Relaxed point defects in Ti7Sn3O20 (Cmmm)

Each is one defect in a periodic cell, named by the atoms that it adds and removes. Nearby atoms may have rearranged, and its site needn't be the most stable one. Unless it was free, the lattice is the bulk crystal's, which may come from another functional.

Tc in place of one Sn atom (O80Sn11TcTi28, charge +1, atomic moments summing to 1.9 μB), loosely relaxed in HSE06:
120
Lattice="6.5727 -6.5723 0 -6.5727 -6.5723 0 0 0 -15.1533" pbc="T T T"
O 4.576 -6.578 -15.15
Ti -0.015 -13.098 -15.062
O -1.27 -9.858 -15.145
O 1.272 -9.859 -15.146
O -2.022 -6.574 -15.133
O 2.022 -6.574 -15.137
Ti -3.302 -3.322 -15.148
O -1.268 -3.264 -15.132
O 1.271 -3.265 -15.135
Ti 3.28 -3.322 -15.149
O -0.004 -11.849 -13.663
Ti -0.008 -9.795 -13.683
O -3.297 -8.547 -13.708
O 3.298 -8.546 -13.708
O 0 -7.867 -13.701
Ti -3.284 -6.6 -13.71
Ti 3.261 -6.599 -13.724
O 0.001 -5.256 -13.707
O -3.299 -4.593 -13.713
O 3.299 -4.594 -13.713
Ti -0.007 -3.343 -13.685
O 0.005 -1.238 -13.593
Sn -3.283 -9.859 -12.123
O -1.23 -9.84 -12.147
O 1.234 -9.839 -12.147
O -4.614 -6.586 -12.14
O -2.082 -6.571 -12.149
Sn -0.002 -6.555 -12.13
O 2.082 -6.571 -12.149
O 4.622 -6.587 -12.138
Tc 6.554 -6.556 -12.101
Sn -3.284 -3.285 -12.123
O -1.231 -3.3 -12.145
O 1.235 -3.3 -12.142
O 0.006 -11.914 -10.709
Ti -3.299 -6.574 -10.653
Ti 0.011 -3.322 -10.655
Ti 0.012 -9.755 -10.65
O -3.289 -8.544 -10.552
O 3.292 -8.544 -10.552
O 0.002 -7.879 -10.573
Ti 3.274 -6.575 -10.637
O 0.001 -5.261 -10.561
O -3.296 -4.611 -10.563
O 3.299 -4.611 -10.564
O -0.003 -1.292 -10.6
O -1.3 -9.892 -9.187
O 1.302 -9.89 -9.187
O -4.617 -6.568 -9.172
O -1.98 -6.572 -9.174
O 1.983 -6.572 -9.175
O 4.619 -6.566 -9.172
O -1.308 -3.284 -9.166
O 1.309 -3.283 -9.168
Ti -3.269 -3.291 -9.091
Ti 3.289 -3.289 -9.092
Ti -0.001 -0.082 -9.103
Ti -0.014 -6.553 -9.037
O 0.001 -11.93 -7.583
Sn 0.002 -9.878 -7.589
O -3.279 -8.631 -7.59
O 3.282 -8.63 -7.59
O 0.001 -7.81 -7.592
Sn -3.298 -6.575 -7.587
Sn 3.301 -6.574 -7.586
O 0.001 -5.347 -7.582
O -3.285 -4.519 -7.582
O 3.287 -4.519 -7.582
Sn 0.002 -3.293 -7.576
O 0.001 -1.238 -7.592
Ti 0.014 -13.117 -6.076
Ti -3.284 -3.29 -6.069
Ti 3.289 -3.29 -6.069
O -1.308 -9.862 -6
O 1.31 -9.862 -6
O -4.602 -6.576 -6
O -1.977 -6.578 -6.004
Ti 0.009 -6.593 -6.032
O 1.978 -6.578 -6.005
O 4.602 -6.576 -5.997
O -1.312 -3.284 -5.999
O 1.315 -3.284 -5.999
O 0.002 -11.833 -4.591
O -3.283 -8.543 -4.602
O 3.285 -8.544 -4.602
O 0.001 -7.884 -4.598
O 0.002 -5.261 -4.613
O -3.286 -4.604 -4.605
O 3.288 -4.603 -4.604
O 0.001 -1.314 -4.595
Ti 0.003 -9.876 -4.525
Ti -3.257 -6.576 -4.535
Ti 3.285 -6.576 -4.541
Ti 0.002 -3.26 -4.52
O -1.229 -9.862 -3.006
O 1.23 -9.862 -3.005
O -4.516 -6.571 -3.002
O -2.055 -6.571 -3.009
Sn 0.002 -6.555 -3.029
O 2.058 -6.571 -3.008
O 4.519 -6.571 -3.005
Sn -3.284 -3.289 -3.032
O -1.229 -3.285 -3.005
O 1.23 -3.285 -3.004
Sn 3.286 -3.289 -3.032
Sn 0.002 -0.007 -3.017
Ti -0.003 -9.896 -1.479
Ti -3.324 -6.602 -1.498
Ti 3.305 -6.603 -1.507
Ti -0.002 -3.211 -1.472
O 0 -11.838 -1.425
O -3.283 -8.547 -1.439
O 3.285 -8.547 -1.44
O -0.001 -7.873 -1.435
O -0.001 -5.263 -1.422
O -3.282 -4.593 -1.433
O 3.284 -4.594 -1.434
O 0 -1.305 -1.429
Ti -0.023 -6.571 -0.054
O -4.575 -6.576 0.001

Tc in place of one Sn atom (O80Sn11TcTi28, atomic moments summing to 2.9 μB), loosely relaxed in HSE06:
120
Lattice="6.5727 -6.5723 0 -6.5727 -6.5723 0 0 0 -15.1533" pbc="T T T"
Ti -3.295 -3.315 -15.152
Ti 3.279 -3.315 -15.152
O -1.271 -9.868 -15.145
O 1.272 -9.868 -15.145
O -2.018 -6.574 -15.143
O 2.019 -6.574 -15.144
Ti 6.563 -6.572 -15.075
O -1.271 -3.281 -15.144
O 1.272 -3.28 -15.145
O 0 -11.861 -13.672
Ti -0.006 -9.822 -13.682
O -3.292 -8.551 -13.713
O 3.292 -8.552 -13.713
O 0 -7.881 -13.707
Ti -3.295 -6.592 -13.685
Ti 3.29 -6.592 -13.688
O 0 -5.265 -13.707
O -3.292 -4.594 -13.712
O 3.291 -4.594 -13.712
Ti -0.006 -3.323 -13.684
O 0 -1.285 -13.673
Sn -3.285 -9.858 -12.122
O -1.232 -9.853 -12.147
O 1.234 -9.853 -12.146
O -4.562 -6.573 -12.141
O -2.069 -6.573 -12.149
Sn -0.001 -6.573 -12.124
O 2.068 -6.573 -12.149
O 4.562 -6.573 -12.141
Sn -3.285 -3.286 -12.122
O -1.232 -3.293 -12.147
O 1.234 -3.292 -12.146
Tc -0.002 -0.001 -12.124
Ti -3.31 -6.569 -10.65
Ti 3.307 -6.569 -10.651
O 0 -11.86 -10.604
Ti 0.008 -9.829 -10.646
O -3.288 -8.542 -10.555
O 3.289 -8.542 -10.555
O 0 -7.89 -10.563
O 0 -5.255 -10.563
O -3.288 -4.602 -10.555
O 3.289 -4.602 -10.555
Ti 0.008 -3.315 -10.647
O 0 -1.286 -10.604
O -1.309 -9.869 -9.17
O 1.309 -9.869 -9.171
O -4.601 -6.572 -9.165
O -1.971 -6.572 -9.167
O 1.973 -6.572 -9.168
O 4.602 -6.572 -9.164
Ti 6.571 -6.572 -9.162
O -1.309 -3.276 -9.17
O 1.309 -3.276 -9.171
Ti -3.281 -9.855 -9.091
Ti -0.001 -6.572 -9.063
Ti -3.28 -3.283 -9.091
O 0.001 -11.916 -7.588
Sn 0.001 -9.866 -7.581
O -3.283 -8.629 -7.582
O 3.284 -8.629 -7.582
O 0.001 -7.806 -7.581
Sn -3.284 -6.572 -7.586
Sn 3.285 -6.572 -7.586
O 0.001 -5.339 -7.581
O -3.283 -4.515 -7.582
O 3.284 -4.515 -7.582
Sn 0.001 -3.28 -7.581
O 0.001 -1.229 -7.588
Ti -6.564 -6.574 -6.111
Ti -3.285 -3.289 -6.069
Ti 3.288 -3.289 -6.069
O -1.313 -9.861 -5.998
O 1.313 -9.861 -5.998
O -4.598 -6.572 -6
O -1.976 -6.572 -5.997
Ti 0.007 -6.574 -6.046
O 1.976 -6.572 -5.998
O 4.598 -6.572 -5.999
O -1.313 -3.284 -5.998
O 1.313 -3.284 -5.998
O 0.001 -11.83 -4.598
O -3.287 -8.542 -4.602
O 3.287 -8.543 -4.602
O 0.001 -7.888 -4.605
O 0.001 -5.257 -4.605
O -3.287 -4.602 -4.602
O 3.287 -4.602 -4.602
O 0.001 -1.315 -4.598
Ti 0.002 -9.884 -4.521
Ti -3.275 -6.574 -4.524
Ti 3.294 -6.574 -4.527
Ti 0.002 -3.263 -4.522
O -1.231 -9.861 -3.006
O 1.232 -9.861 -3.006
O -4.515 -6.573 -3.005
O -2.054 -6.573 -3.007
Sn 0.001 -6.573 -3.034
O 2.056 -6.573 -3.006
O 4.516 -6.573 -3.005
Sn -3.286 -3.286 -3.033
O -1.231 -3.284 -3.006
O 1.232 -3.284 -3.006
Sn 3.286 -3.286 -3.033
Sn 0.001 0 -3.025
Ti -0.002 -9.904 -1.477
Ti -3.302 -6.593 -1.478
Ti 3.286 -6.593 -1.48
Ti -0.002 -3.241 -1.478
O 0 -11.837 -1.435
O -3.284 -8.552 -1.438
O 3.285 -8.552 -1.438
O -0.001 -7.88 -1.432
O -0.001 -5.266 -1.432
O -3.284 -4.593 -1.438
O 3.284 -4.593 -1.438
O 0 -1.309 -1.435
O -4.565 -6.574 0
Ti -0.011 -6.572 -0.036
O 4.566 -6.574 0.001

Tc in place of one Sn atom (O80Sn11TcTi28, charge -1, atomic moments summing to 1.9 μB), loosely relaxed in HSE06:
120
Lattice="6.5727 -6.5723 0 -6.5727 -6.5723 0 0 0 -15.1533" pbc="T T T"
O 2.025 -6.574 -15.15
Ti -3.291 -3.304 -15.151
Ti 3.284 -3.305 -15.151
O -4.569 -6.574 -15.137
O -2.024 -6.574 -15.149
O 4.57 -6.574 -15.134
Ti 6.569 -6.573 -14.963
O 0.001 -11.776 -13.696
Ti -0.004 -9.814 -13.684
O -3.296 -8.553 -13.713
O 3.296 -8.554 -13.713
O 0 -7.868 -13.709
Ti -3.293 -6.586 -13.68
Ti 3.299 -6.585 -13.683
O 0 -5.278 -13.709
O -3.296 -4.594 -13.712
O 3.295 -4.594 -13.712
Ti -0.004 -3.332 -13.687
O 0.001 -1.37 -13.696
Tc 6.571 -6.572 -12.159
Sn -3.285 -9.859 -12.124
O -1.235 -9.832 -12.144
O 1.238 -9.832 -12.143
O -4.556 -6.573 -12.148
O -2.069 -6.573 -12.146
Sn -0.001 -6.573 -12.124
O 2.067 -6.573 -12.145
O 4.555 -6.574 -12.149
Sn -3.285 -3.287 -12.124
O -1.235 -3.314 -12.144
O 1.237 -3.313 -12.143
Ti -3.319 -6.57 -10.655
Ti 3.306 -6.57 -10.655
Ti 0.007 -3.303 -10.651
O -0.001 -11.802 -10.579
Ti 0.007 -9.84 -10.649
O -3.296 -8.543 -10.556
O 3.297 -8.544 -10.556
O -0.001 -7.879 -10.555
O -0.001 -5.266 -10.555
O -3.296 -4.602 -10.557
O 3.298 -4.601 -10.557
O -0.001 -1.343 -10.579
Ti 6.568 -6.571 -9.264
O -1.316 -9.853 -9.163
O 1.316 -9.853 -9.164
O -4.602 -6.572 -9.175
O -1.978 -6.572 -9.164
O 1.979 -6.572 -9.166
O 4.602 -6.573 -9.175
O -1.316 -3.292 -9.163
O 1.316 -3.292 -9.164
Ti -3.281 -9.856 -9.091
Ti -0.006 -6.571 -9.071
Ti -3.28 -3.283 -9.091
O 0 -11.914 -7.588
Sn 0.001 -9.869 -7.58
O -3.29 -8.628 -7.579
O 3.29 -8.628 -7.579
O 0 -7.808 -7.577
Sn -3.29 -6.572 -7.587
Sn 3.289 -6.573 -7.588
O 0.001 -5.338 -7.577
O -3.29 -4.517 -7.579
O 3.29 -4.517 -7.58
Sn 0.001 -3.277 -7.58
O 0 -1.233 -7.588
Ti -6.566 -6.575 -6.156
Ti -3.287 -3.29 -6.07
Ti 3.287 -3.289 -6.07
O -1.315 -9.861 -5.996
O 1.316 -9.861 -5.996
O -4.597 -6.573 -6.001
O -1.98 -6.573 -5.998
Ti 0.004 -6.576 -6.044
O 1.981 -6.573 -5.999
O 4.597 -6.573 -6
O -1.315 -3.285 -5.996
O 1.316 -3.285 -5.996
O 0.001 -11.829 -4.589
O -3.287 -8.543 -4.602
O 3.287 -8.543 -4.601
O 0.001 -7.887 -4.606
O 0.001 -5.258 -4.606
O -3.287 -4.603 -4.602
O 3.287 -4.603 -4.601
O 0.001 -1.316 -4.59
Ti 0 -9.904 -4.516
Ti -3.282 -6.575 -4.521
Ti 3.296 -6.575 -4.527
Ti 0 -3.246 -4.517
O -1.234 -9.86 -3.009
O 1.234 -9.861 -3.008
O -4.514 -6.573 -3.006
O -2.059 -6.573 -3.004
Sn 0.001 -6.573 -3.032
O 2.06 -6.574 -3.002
O 4.515 -6.573 -3.006
Sn -3.286 -3.287 -3.033
O -1.234 -3.286 -3.009
O 1.234 -3.285 -3.008
Sn 3.287 -3.287 -3.033
Sn 0 -0.001 -3.009
Ti 0 -9.937 -1.472
Ti -3.303 -6.586 -1.469
Ti 3.291 -6.586 -1.474
Ti 0 -3.209 -1.473
O 0 -11.834 -1.43
O -3.293 -8.552 -1.439
O 3.294 -8.551 -1.438
O 0 -7.879 -1.435
O 0 -5.267 -1.435
O -3.293 -4.595 -1.439
O 3.293 -4.595 -1.439
O 0 -1.312 -1.43
O -1.278 -9.852 0.001
O 1.278 -9.851 0
Ti -0.002 -6.573 -0.047
O -1.278 -3.296 0.001
O 1.278 -3.297 0
